Relaxed structures from a DFT study of interstitial H in a stack of orthorhombic Hf0.5Zr0.5O2 between W(001) electrodes

They can include metastable forms and reference structures, such as a clean host or a free molecule. Learned potentials proposed many of the starting structures, and made any amorphous part.

A periodic cell (HHf30O120W78Zr30), relaxed in r2SCAN:
259
Lattice="11.3919 0 0 0.3881 11.6729 0 0.2704 -0.4301 26.0584" pbc="T T T"
W 10.185 6.906 0.037
W 10.853 2.384 0.082
W 3.967 3.28 0.084
W 8.289 4.196 0.064
W 9.462 11.415 0.051
W 8.67 1.977 1.432
W 10.541 4.672 1.436
W 9.797 9.133 1.444
W 2.795 10.011 1.428
W 7.232 10.935 1.428
W 11.256 0.157 1.454
W 4.216 1.072 1.54
W 1.697 2.869 1.458
W 6.134 3.764 1.459
W 3.581 5.519 1.51
W 7.973 6.47 1.459
W 0.978 7.368 1.469
W 5.422 8.284 1.502
W 2.065 0.611 3.101
W 6.47 1.52 3.058
W 10.889 2.425 3.092
W 3.899 3.314 3.127
W 8.329 4.219 3.111
W 1.328 5.093 3.066
W 5.773 6.015 3.079
W 10.164 6.906 3.102
W 3.193 7.78 3.062
W 7.606 8.697 3.089
W 0.625 9.584 3.099
W 5.011 10.475 3.059
W 9.448 11.379 3.079
W 7.236 10.948 4.534
W 11.275 0.168 4.601
W 4.272 1.06 4.605
W 8.687 1.978 4.588
W 1.71 2.861 4.606
W 6.116 3.769 4.598
W 10.504 4.671 4.614
W 3.535 5.549 4.64
W 7.961 6.471 4.646
W 0.978 7.338 4.625
W 5.396 8.235 4.645
W 9.828 9.137 4.643
W 2.827 10.034 4.595
W 6.515 1.573 6.207
W 10.884 2.427 6.199
W 1.283 5.039 6.214
W 5.746 5.949 6.196
W 3.163 7.78 6.203
W 7.63 8.768 6.236
W 0.676 9.61 6.231
W 5.015 10.443 6.188
W 9.449 11.37 6.175
W 2.072 0.592 6.276
W 3.903 3.332 6.266
W 8.269 4.222 6.274
W 10.148 6.877 6.286
W 7.222 11.029 7.47
W 4.329 1.067 7.582
W 11.144 0.138 7.678
W 8.899 1.96 7.692
W 1.689 2.843 7.671
W 6.047 3.793 7.731
W 10.363 4.647 7.737
W 0.972 7.316 7.695
W 2.927 9.964 7.702
W 3.442 5.592 7.815
W 7.889 6.781 7.818
W 5.389 7.886 7.819
W 10.14 9.103 7.892
O 9.858 0.982 9.337
O 1.928 6.161 9.268
O 4.415 6.857 9.287
O 7.161 11.067 9.374
O 4.402 0.941 9.597
Hf 2.351 0.713 9.697
O 0.859 2.425 9.651
O 6.025 3.381 9.724
O 3.157 10.315 9.675
O 10.974 4.784 9.754
O 9.672 9.695 9.786
Hf 7.718 9.157 9.913
Hf 6.338 1.315 10.174
Hf 1.736 4.276 10.247
Hf 9.106 5.931 10.178
Hf 10.266 2.818 10.307
Hf 5.505 5.284 10.33
Hf 4.267 8.778 10.363
Hf 0.93 7.486 10.546
Hf 11.022 11.102 10.5
O 3.569 4.655 11.224
O 6.059 9.192 11.252
O 1.134 -0.077 11.357
O 2.648 2.144 11.389
O 7.907 2.225 11.39
O 10.504 6.91 11.384
O 11.797 9.261 11.412
O 7.381 5.854 11.46
O 9.384 4.318 11.582
O 2.662 8.114 11.579
O 7.444 11.444 11.613
O 4.938 6.921 11.66
O 10.414 1.333 11.832
O 8.321 8.361 11.822
O 0.473 3.544 11.926
O 1.398 5.904 11.878
O 5.247 1.373 12.065
O 3.954 10.407 12.085
O 5.748 4.159 12.235
O 9.935 10.675 12.262
Zr 1.015 1.667 12.612
Zr 4.134 2.943 12.639
Zr 8.479 0.674 12.703
Zr 7.669 3.947 12.736
Zr 6.588 7.584 12.707
Zr 10.112 8.701 12.736
Zr 2.091 9.957 12.686
Zr 5.773 11.026 12.737
Zr 10.987 5.213 12.812
Zr 3.313 6.278 12.752
O 1.036 -0.084 13.947
O 5.963 9.258 13.928
O 2.611 2.076 13.976
O 8.005 2.302 14.041
O 3.428 4.588 13.956
O 10.404 6.943 13.956
O 0.587 9.027 13.997
O 7.126 -0.208 14.116
O 9.477 4.484 14.087
O 5.031 6.751 14.108
H 10.709 1.002 14.306
O 2.575 7.266 14.444
O 11.494 2.536 14.459
O 7.066 4.975 14.542
O 0.79 5.204 14.542
O 7.754 7.574 14.455
O 4.644 0.221 14.571
O 9.865 0.567 14.564
O 5.267 2.902 14.589
O 9.528 9.539 14.604
O 3.183 9.865 14.579
Hf 2.744 0.194 15.3
Hf 6.314 1.346 15.335
Hf 1.871 3.605 15.284
Hf 5.153 4.892 15.288
Hf 8.73 6.038 15.325
Hf 0.687 7.215 15.28
Hf 4.277 8.319 15.32
Hf 7.593 9.604 15.29
Hf 11.283 10.509 15.306
Hf 9.628 2.692 15.383
O 2.454 1.882 16.528
O 3.372 4.379 16.518
O 10.322 6.706 16.476
O 5.818 9.067 16.516
O 1.331 11.366 16.548
O 7.868 2.077 16.576
O 9.339 4.277 16.613
O 4.904 6.57 16.643
O 11.833 8.885 16.622
O 7.326 11.233 16.589
O 10.314 1.651 17.041
O 0.676 3.642 16.985
O 1.364 6.298 17.047
O 8.245 8.604 17.005
O 10.059 10.667 16.958
O 5.189 1.344 17.073
O 5.831 3.995 17.084
O 7.626 6.022 17.113
O 3.136 8.338 17.055
O 3.758 10.962 17.078
Zr 8.647 0.504 17.836
Zr 11.014 5.18 17.787
Zr 10.064 8.687 17.846
Zr 5.634 11.009 17.847
Zr 0.801 1.577 17.858
Zr 4.114 2.88 17.875
Zr 7.662 3.981 17.924
Zr 3.205 6.342 17.892
Zr 6.523 7.559 17.876
Zr 2.073 9.861 17.938
O 10.442 6.975 18.97
O 7.052 -0.134 19.104
O 1.222 -0.04 19.111
O 2.563 2.229 19.088
O 9.528 4.478 19.148
O 3.561 4.672 19.092
O 5.976 9.352 19.102
O 8.014 2.315 19.187
O 5.088 6.882 19.286
O 0.566 9.175 19.371
O 9.444 9.823 19.41
O 9.841 0.61 19.489
O 11.511 2.637 19.542
O 0.875 5.265 19.525
O 4.652 0.34 19.597
O 5.315 2.918 19.647
O 2.643 7.323 19.644
O 7.872 7.685 19.557
O 3.37 9.836 19.617
O 7.061 4.987 19.671
Hf 8.845 6.094 20.341
Hf 0.681 7.222 20.251
Hf 7.609 9.686 20.263
Hf 6.446 1.355 20.437
Hf 9.669 2.571 20.429
Hf 1.789 3.645 20.365
Hf 5.135 5.016 20.387
Hf 2.844 0.054 20.476
Hf 11.111 10.752 20.596
Hf 4.353 8.365 20.658
O 10.421 6.702 21.44
O 2.533 1.824 21.649
O 3.295 4.42 21.637
O 7.546 11.201 21.604
O 9.456 4.327 21.738
O 6.184 8.921 21.714
O 1.455 11.218 21.674
O 7.94 2.209 21.779
O 10.29 1.032 21.874
O 4.847 6.515 21.902
O 10.358 9.562 21.915
O 0.548 3.412 22.014
O 5.789 3.879 22.014
O 7.671 6.262 22.023
O 1.334 6.405 21.986
O 5.236 1.183 22.103
O 4.101 10.753 22.104
O 3.094 8.268 22.28
Zr 4.155 2.787 22.577
Zr 7.6 4.305 22.736
Zr 0.781 1.332 22.764
Zr 11.18 5.311 22.794
Zr 6.021 10.965 22.995
Zr 3.055 6.286 23.081
Zr 6.405 7.413 23.365
Zr 8.878 1.223 23.516
Zr 2.858 9.838 23.67
O 6.942 0.663 24.031
O 1.51 5.035 24.001
O 8.042 8.459 23.977
Zr 10.182 8.924 23.956
O 0.916 9.205 24.02
O 1.932 0.265 24.096
O 6.579 5.424 24.137
O 10.358 6.624 24.106
O 5.21 9.364 24.119
O 9.77 11.007 24.097
O 10.851 1.89 24.208
O 8.502 3.257 24.212
O 3.816 3.389 24.347
W 6.435 0.807 25.914
W 1.756 5.001 25.92
W 5.177 10.194 25.939
W 2.407 0.088 26.041
W 5.98 5.806 25.97
W 3.622 7.124 25.976
W 7.837 8.252 26.034
W 0.913 9.168 26.044

A periodic cell (HHf30O120W78Zr30), relaxed in r2SCAN:
259
Lattice="11.3919 0 0 0.3881 11.6729 0 0.2704 -0.4301 26.0584" pbc="T T T"
W 10.183 6.909 0.039
W 10.856 2.382 0.083
W 3.954 3.28 0.092
W 8.286 4.196 0.065
W 9.462 11.416 0.052
W 8.671 1.977 1.432
W 10.54 4.671 1.437
W 9.798 9.133 1.444
W 2.796 10.009 1.431
W 7.233 10.933 1.429
W 11.257 0.157 1.454
W 4.218 1.074 1.538
W 1.696 2.869 1.464
W 6.132 3.763 1.461
W 3.581 5.517 1.513
W 7.973 6.469 1.461
W 0.978 7.368 1.47
W 5.423 8.284 1.503
W 2.065 0.61 3.101
W 6.471 1.52 3.06
W 10.889 2.424 3.095
W 3.899 3.313 3.132
W 8.329 4.219 3.113
W 1.328 5.092 3.069
W 5.773 6.014 3.082
W 10.165 6.905 3.104
W 3.194 7.779 3.064
W 7.607 8.695 3.091
W 0.625 9.583 3.1
W 5.012 10.475 3.059
W 9.45 11.378 3.08
W 7.237 10.947 4.534
W 11.277 0.167 4.603
W 4.273 1.059 4.606
W 8.689 1.977 4.587
W 1.71 2.859 4.611
W 6.117 3.769 4.601
W 10.505 4.67 4.616
W 3.536 5.547 4.644
W 7.962 6.471 4.648
W 0.979 7.336 4.627
W 5.397 8.233 4.647
W 9.829 9.137 4.644
W 2.829 10.033 4.596
W 6.517 1.572 6.206
W 10.885 2.426 6.203
W 1.284 5.036 6.218
W 5.747 5.947 6.199
W 3.165 7.778 6.205
W 7.63 8.77 6.237
W 0.676 9.608 6.231
W 5.018 10.441 6.188
W 9.45 11.368 6.176
W 2.075 0.591 6.276
W 3.903 3.331 6.272
W 8.271 4.222 6.277
W 10.148 6.878 6.288
W 7.225 11.03 7.474
W 4.34 1.069 7.582
W 11.15 0.135 7.676
W 8.893 1.953 7.689
W 1.686 2.838 7.681
W 6.05 3.793 7.737
W 10.368 4.649 7.738
W 0.971 7.315 7.696
W 2.93 9.962 7.697
W 3.442 5.588 7.822
W 7.89 6.788 7.816
W 5.39 7.88 7.823
W 10.139 9.105 7.896
O 9.858 0.977 9.325
O 1.925 6.158 9.269
O 4.413 6.858 9.294
O 7.147 11.062 9.379
O 4.423 0.944 9.594
Hf 2.367 0.708 9.681
O 0.853 2.423 9.682
O 6.044 3.385 9.734
O 3.176 10.317 9.665
O 10.977 4.778 9.764
O 9.668 9.701 9.796
Hf 7.717 9.159 9.922
Hf 6.364 1.314 10.189
Hf 1.725 4.28 10.246
Hf 9.109 5.943 10.172
Hf 10.238 2.817 10.301
Hf 5.492 5.28 10.336
Hf 4.268 8.781 10.371
Hf 0.929 7.494 10.541
Hf 11.019 11.105 10.497
O 3.556 4.647 11.243
O 1.144 -0.097 11.334
O 6.06 9.199 11.259
O 2.674 2.109 11.381
O 7.958 2.226 11.393
O 7.376 5.853 11.45
O 10.502 6.922 11.38
O 11.799 9.261 11.407
O 9.389 4.338 11.571
O 2.661 8.119 11.578
O 7.479 11.453 11.618
O 4.938 6.922 11.668
O 10.432 1.324 11.805
O 8.315 8.364 11.835
O 1.392 5.911 11.876
O 0.482 3.538 11.992
O 5.266 1.382 12.068
O 3.952 10.399 12.09
O 5.741 4.16 12.244
O 9.969 10.676 12.295
Zr 1.033 1.639 12.543
Zr 4.131 2.939 12.655
Zr 7.67 3.946 12.703
Zr 6.587 7.582 12.724
Zr 10.116 8.701 12.739
Zr 2.087 9.953 12.701
Zr 5.792 11.02 12.717
Zr 8.519 0.668 12.761
Zr 10.99 5.227 12.806
Zr 3.308 6.287 12.755
O 1.055 -0.026 13.928
O 5.947 9.251 13.929
O 2.578 2.134 13.966
O 7.869 2.3 14.031
O 3.443 4.621 13.979
O 10.397 6.933 13.958
O 0.552 9.086 14
O 9.496 4.397 14.073
O 5.022 6.76 14.119
O 7.475 11.438 14.11
O 2.547 7.289 14.427
O 4.62 0.236 14.542
O 7.077 4.965 14.527
O 0.774 5.182 14.548
O 7.742 7.554 14.474
O 9.752 0.627 14.602
O 11.534 2.503 14.584
O 5.215 2.912 14.624
O 9.495 9.526 14.609
O 3.17 9.878 14.586
H 0.253 1.586 14.882
Hf 11.169 10.656 15.238
Hf 2.744 0.208 15.296
Hf 6.272 1.331 15.319
Hf 1.946 3.682 15.321
Hf 5.178 4.907 15.3
Hf 8.743 6.003 15.316
Hf 0.67 7.267 15.293
Hf 4.263 8.328 15.326
Hf 7.572 9.6 15.295
Hf 9.489 2.599 15.363
O 0.904 -0.251 16.506
O 2.456 1.906 16.515
O 3.399 4.414 16.549
O 10.314 6.72 16.472
O 5.797 9.076 16.523
O 7.826 2.082 16.584
O 9.339 4.264 16.602
O 11.82 8.918 16.613
O 7.301 11.239 16.587
O 4.899 6.587 16.652
O 0.727 3.671 17.031
O 1.362 6.316 17.037
O 8.228 8.627 17.027
O 10.051 10.686 16.968
O 5.167 1.344 17.075
O 10.294 1.678 17.052
O 5.836 4.006 17.1
O 7.626 6.03 17.096
O 3.116 8.35 17.055
O 3.732 10.977 17.07
Zr 8.631 0.505 17.844
Zr 11.007 5.183 17.777
Zr 10.07 8.698 17.827
Zr 0.793 1.61 17.855
Zr 4.125 2.885 17.897
Zr 7.672 3.995 17.926
Zr 3.199 6.363 17.907
Zr 6.521 7.564 17.876
Zr 2.029 9.892 17.889
Zr 5.614 11.01 17.852
O 10.431 6.984 18.965
O 7.037 -0.132 19.102
O 1.198 -0.03 19.091
O 2.557 2.234 19.087
O 9.524 4.485 19.146
O 3.554 4.684 19.106
O 5.964 9.359 19.108
O 8 2.324 19.189
O 5.077 6.899 19.29
O 0.558 9.183 19.356
O 9.438 9.826 19.409
O 9.817 0.616 19.499
O 0.865 5.278 19.526
O 4.641 0.35 19.596
O 11.505 2.64 19.557
O 7.856 7.686 19.566
O 3.35 9.844 19.589
O 5.303 2.924 19.666
O 7.054 5 19.667
O 2.636 7.328 19.663
Hf 0.667 7.234 20.249
Hf 8.84 6.102 20.34
Hf 7.604 9.687 20.259
Hf 6.442 1.355 20.44
Hf 9.658 2.574 20.43
Hf 1.785 3.658 20.362
Hf 5.13 5.037 20.394
Hf 2.824 0.054 20.455
Hf 11.103 10.753 20.587
Hf 4.335 8.393 20.653
O 10.412 6.71 21.442
O 2.529 1.828 21.638
O 3.286 4.434 21.645
O 7.545 11.206 21.599
O 9.452 4.33 21.738
O 6.184 8.93 21.718
O 1.45 11.225 21.664
O 7.933 2.213 21.782
O 10.286 1.041 21.877
O 4.842 6.529 21.907
O 10.368 9.561 21.914
O 0.552 3.422 22.021
O 5.785 3.893 22.02
O 7.665 6.265 22.024
O 1.321 6.415 21.988
O 5.234 1.183 22.106
O 4.1 10.742 22.076
O 3.082 8.277 22.279
Zr 4.15 2.789 22.562
Zr 7.597 4.309 22.739
Zr 0.779 1.343 22.758
Zr 11.176 5.316 22.793
Zr 6.019 10.962 22.987
Zr 3.046 6.297 23.072
Zr 6.4 7.419 23.364
Zr 8.877 1.224 23.518
Zr 2.85 9.852 23.66
O 6.941 0.656 24.031
O 1.507 5.042 24.003
O 8.038 8.464 23.979
Zr 10.182 8.925 23.956
O 0.915 9.211 24.02
O 1.934 0.274 24.09
O 6.581 5.431 24.14
O 10.355 6.626 24.108
O 5.198 9.367 24.113
O 9.77 11.008 24.097
O 10.853 1.891 24.21
O 8.501 3.258 24.214
O 3.804 3.34 24.344
W 6.444 0.796 25.917
W 1.756 5.004 25.919
W 5.169 10.194 25.935
W 2.41 0.083 26.037
W 5.98 5.804 25.972
W 3.623 7.12 25.978
W 7.838 8.252 26.036
W 0.917 9.17 26.043

A periodic cell (HHf30O120W78Zr30), relaxed in r2SCAN:
259
Lattice="11.3919 0 0 0.3881 11.6729 0 0.2704 -0.4301 26.0584" pbc="T T T"
W 10.205 6.914 0.036
W 10.869 2.382 0.085
W 3.947 3.29 0.102
W 8.293 4.204 0.061
W 9.484 11.426 0.053
W 8.683 1.981 1.43
W 10.555 4.679 1.434
W 9.812 9.141 1.44
W 2.805 10.013 1.434
W 7.247 10.933 1.429
W 11.274 0.166 1.458
W 4.241 1.087 1.53
W 1.712 2.881 1.468
W 6.146 3.771 1.46
W 3.597 5.523 1.512
W 7.991 6.48 1.463
W 0.997 7.378 1.464
W 5.436 8.294 1.505
W 2.081 0.617 3.098
W 6.488 1.527 3.062
W 10.904 2.432 3.093
W 3.918 3.322 3.131
W 8.346 4.23 3.111
W 1.341 5.103 3.065
W 5.791 6.022 3.082
W 10.181 6.917 3.099
W 3.209 7.788 3.063
W 7.622 8.703 3.092
W 0.641 9.589 3.098
W 5.028 10.485 3.059
W 9.466 11.384 3.08
W 7.252 10.956 4.534
W 11.294 0.175 4.601
W 4.289 1.066 4.6
W 8.703 1.987 4.584
W 1.729 2.869 4.6
W 6.136 3.778 4.598
W 10.521 4.684 4.61
W 3.554 5.558 4.638
W 0.997 7.349 4.62
W 5.416 8.243 4.648
W 9.844 9.147 4.641
W 2.844 10.042 4.595
W 7.982 6.484 4.651
W 6.533 1.578 6.21
W 10.909 2.437 6.192
W 1.301 5.054 6.208
W 5.769 5.961 6.198
W 3.188 7.797 6.2
W 7.646 8.783 6.24
W 0.691 9.615 6.229
W 5.039 10.452 6.191
W 9.466 11.38 6.174
W 2.09 0.597 6.27
W 3.93 3.334 6.257
W 8.284 4.235 6.272
W 10.173 6.903 6.29
W 7.243 11.041 7.484
W 4.344 1.069 7.582
W 1.728 2.864 7.644
W 11.142 0.133 7.677
W 8.928 1.976 7.678
W 6.056 3.801 7.737
W 10.378 4.662 7.717
W 1.026 7.334 7.671
W 2.945 9.978 7.695
W 3.468 5.573 7.817
W 7.915 6.805 7.826
W 5.407 7.874 7.828
W 10.139 9.147 7.896
O 9.902 0.986 9.315
O 1.925 6.226 9.258
O 4.433 6.848 9.291
O 7.149 11.083 9.392
O 4.401 0.976 9.594
O 0.956 2.449 9.577
Hf 2.374 0.698 9.743
O 6.072 3.369 9.718
O 10.962 4.813 9.71
O 3.168 10.31 9.667
O 9.662 9.719 9.791
Hf 7.713 9.177 9.963
Hf 1.716 4.363 10.205
Hf 9.111 5.904 10.249
Hf 6.341 1.297 10.258
Hf 10.327 2.819 10.285
Hf 5.456 5.235 10.364
Hf 4.24 8.751 10.392
Hf 0.88 7.494 10.568
Hf 11 11.111 10.556
O 3.518 4.618 11.23
O 10.417 7.05 11.239
O 6.027 9.158 11.254
O 1.114 -0.099 11.353
O 7.87 2.182 11.443
O 11.794 9.266 11.434
O 2.645 2.007 11.479
O 7.367 5.831 11.486
O 9.401 4.25 11.573
O 2.633 8.095 11.583
O 0.514 3.501 11.746
O 4.905 6.882 11.677
O 7.443 11.4 11.656
O 10.399 1.319 11.785
O 1.312 5.89 11.901
O 8.277 8.4 11.879
O 5.23 1.347 12.083
O 3.942 10.37 12.088
O 5.711 4.103 12.227
O 9.951 10.663 12.308
Zr 0.964 1.637 12.646
Zr 4.094 2.913 12.698
Zr 7.656 3.935 12.739
Zr 6.562 7.562 12.732
Zr 2.077 9.947 12.729
Zr 8.492 0.654 12.79
Zr 3.263 6.268 12.782
Zr 10.111 8.652 12.76
Zr 5.755 11.012 12.775
Zr 11.104 4.882 13.087
O 1.035 -0.074 13.94
O 10.485 6.869 13.892
O 5.943 9.239 13.943
O 2.535 2.06 14.041
O 3.403 4.575 13.956
O 0.546 9.087 14.017
O 7.088 -0.222 14.141
O 7.947 2.305 14.061
O 11.362 2.985 14.094
O 9.341 4.504 14.072
O 4.983 6.758 14.12
O 2.541 7.317 14.422
O 6.996 4.996 14.536
O 7.754 7.57 14.461
O 4.619 0.232 14.598
O 9.819 0.635 14.595
O 5.212 2.89 14.625
O 9.512 9.52 14.64
O 3.182 9.892 14.601
O 0.854 5.239 14.752
Hf 2.702 0.227 15.329
Hf 9.668 2.553 15.346
Hf 5.111 4.895 15.307
Hf 8.706 6.022 15.324
Hf 0.663 7.288 15.297
Hf 4.263 8.333 15.331
Hf 7.584 9.598 15.305
Hf 11.205 10.662 15.259
Hf 6.297 1.349 15.361
Hf 1.837 3.51 15.422
H 0.739 1.867 15.783
O 3.356 4.429 16.547
O 10.285 6.778 16.455
O 5.807 9.073 16.524
O 1.346 11.355 16.549
O 2.743 1.893 16.649
O 7.859 2.113 16.569
O 9.413 4.272 16.573
O 4.907 6.577 16.647
O 11.831 8.929 16.625
O 7.336 11.23 16.595
O 8.22 8.624 17.043
O 10.069 10.697 16.998
O 10.241 1.693 17.142
O 5.825 4 17.118
O 7.638 6.006 17.119
O 1.318 6.385 17.137
O 3.136 8.328 17.066
O 3.753 10.963 17.108
O 5.295 1.344 17.17
O 0.783 3.682 17.179
Zr 8.604 0.519 17.833
Zr 0.83 1.598 17.765
Zr 10.993 5.223 17.775
Zr 10.08 8.7 17.817
Zr 4.141 2.88 17.909
Zr 7.709 3.967 17.873
Zr 3.193 6.327 17.894
Zr 6.514 7.55 17.871
Zr 2.046 9.855 17.913
Zr 5.628 11.003 17.854
O 10.398 6.966 18.965
O 7.047 -0.183 19.111
O 1.127 -0.062 19.106
O 2.574 2.142 19.142
O 9.521 4.454 19.13
O 3.529 4.646 19.113
O 5.932 9.326 19.117
O 7.962 2.31 19.179
O 5.069 6.859 19.269
O 0.557 9.149 19.349
O 9.738 0.584 19.55
O 9.456 9.759 19.459
O 4.664 0.31 19.634
O 11.509 2.576 19.583
O 0.829 5.26 19.579
O 7.819 7.661 19.575
O 3.331 9.851 19.632
O 7.059 4.958 19.67
O 2.644 7.304 19.684
O 5.26 2.904 19.767
Hf 0.661 7.218 20.241
Hf 1.769 3.617 20.344
Hf 8.828 6.08 20.318
Hf 7.598 9.671 20.251
Hf 2.794 0.102 20.408
Hf 6.442 1.329 20.434
Hf 9.656 2.552 20.4
Hf 5.138 5.012 20.383
Hf 11.136 10.76 20.546
Hf 4.344 8.37 20.607
O 10.396 6.705 21.436
O 7.559 11.186 21.609
O 2.528 1.833 21.658
O 9.46 4.323 21.731
O 3.261 4.46 21.655
O 6.178 8.937 21.725
O 1.473 11.227 21.688
O 7.933 2.212 21.787
O 10.297 1.043 21.889
O 4.856 6.532 21.894
O 10.455 9.561 21.932
O 0.563 3.433 22.041
O 7.674 6.267 22.025
O 1.298 6.496 22.029
O 5.279 1.205 22.134
O 5.779 3.946 22.061
O 4.103 10.828 22.105
O 3.127 8.301 22.281
Zr 4.161 2.796 22.528
Zr 7.611 4.305 22.729
Zr 0.779 1.359 22.757
Zr 11.175 5.317 22.773
Zr 3.053 6.302 23.018
Zr 6.022 10.965 22.974
Zr 6.417 7.422 23.339
Zr 8.882 1.227 23.502
Zr 2.868 9.914 23.598
Zr 10.217 8.929 23.896
O 6.958 0.639 24.044
O 1.518 5.044 24.001
O 8.056 8.469 23.98
O 0.946 9.222 24.03
O 1.922 0.305 24.115
O 10.366 6.634 24.113
O 5.184 9.38 24.113
O 9.774 10.997 24.105
O 10.849 1.895 24.219
O 8.497 3.251 24.219
O 6.619 5.447 24.151
O 3.825 3.256 24.336
W 6.488 0.786 25.93
W 1.765 5.014 25.903
W 5.162 10.193 25.932
W 2.435 0.096 26.037
W 6.008 5.814 25.969
W 3.642 7.102 25.985
W 7.84 8.252 26.036
W 0.928 9.179 26.041
